Relaxed structures: P63/mmc WS2(0001) on R-3c Al2O3(0001)

7 cells of WS2(0001) on 3 of Al2O3(0001), with [1-540] along [10-10]; the film is strained by −1.8% and −1.8% in the plane and +1.5% along its normal. The learned potential PET-MAD placed the film on the substrate, for up to three pairs of terminations. DFT then relaxed up to 6 Å on each side of the interface, with the rest of the substrate held and the rest of the film rigid, and the same atoms of each slab alone.

The strained slab of P63/mmc WS2(0001) alone (56 S and 28 W atoms), relaxed in r2SCAN+rVV10:
84
Lattice="0 8.2256 0 -7.1236 -4.1128 0 0 0 35.84" pbc="T T F"
S -5.832 -2.949 6.973
S -4.814 -0.011 6.972
S -1.761 0.576 6.973
S -6.849 2.339 6.972
S -3.796 2.926 6.972
S -0.743 3.514 6.972
S -2.779 5.865 6.973
W -6.172 -1.187 8.553
W -3.119 -0.599 8.553
W -0.066 -0.012 8.553
W -5.154 1.751 8.553
W -2.101 2.338 8.553
W -4.137 4.689 8.553
W -1.084 5.276 8.553
S -5.834 -2.949 10.134
S -4.815 -0.011 10.134
S -1.762 0.577 10.133
S -6.851 2.34 10.133
S -3.798 2.927 10.134
S -0.745 3.514 10.134
S -2.78 5.864 10.134
S -6.176 -1.19 13.192
S -3.123 -0.603 13.192
S -0.07 -0.015 13.192
S -5.158 1.748 13.192
S -2.105 2.335 13.192
S -4.14 4.685 13.192
S -1.087 5.273 13.192
W -5.837 -2.953 14.772
W -4.819 -0.015 14.772
W -1.766 0.572 14.772
W -6.855 2.335 14.772
W -3.802 2.922 14.772
W -0.749 3.51 14.772
W -2.784 5.86 14.772
S -6.176 -1.19 16.354
S -3.123 -0.603 16.354
S -0.07 -0.015 16.354
S -5.158 1.748 16.354
S -2.105 2.335 16.354
S -4.141 4.685 16.354
S -1.088 5.273 16.354
S -5.84 -2.958 19.49
S -4.823 -0.02 19.49
S -1.77 0.568 19.49
S -6.858 2.33 19.49
S -3.805 2.918 19.49
S -0.752 3.505 19.49
S -2.788 5.855 19.49
W -6.178 -1.195 21.07
W -3.125 -0.608 21.07
W -0.072 -0.02 21.07
W -5.161 1.743 21.07
W -2.108 2.33 21.07
W -4.143 4.68 21.07
W -1.09 5.268 21.07
S -5.84 -2.957 22.651
S -4.823 -0.02 22.651
S -1.77 0.568 22.651
S -6.858 2.33 22.651
S -3.805 2.918 22.651
S -0.752 3.506 22.651
S -2.787 5.856 22.651
S -6.174 -1.197 25.706
S -3.121 -0.609 25.706
S -0.068 -0.022 25.706
S -5.156 1.741 25.706
S -2.103 2.328 25.706
S -4.139 4.678 25.706
S -1.086 5.266 25.706
W -5.835 -2.961 27.287
W -4.817 -0.023 27.287
W -1.764 0.564 27.287
W -6.853 2.327 27.287
W -3.8 2.914 27.287
W -0.747 3.502 27.287
W -2.782 5.852 27.287
S -6.176 -1.198 28.868
S -3.123 -0.61 28.868
S -0.07 -0.023 28.868
S -5.158 1.74 28.868
S -2.105 2.328 28.868
S -4.14 4.678 28.868
S -1.087 5.265 28.868
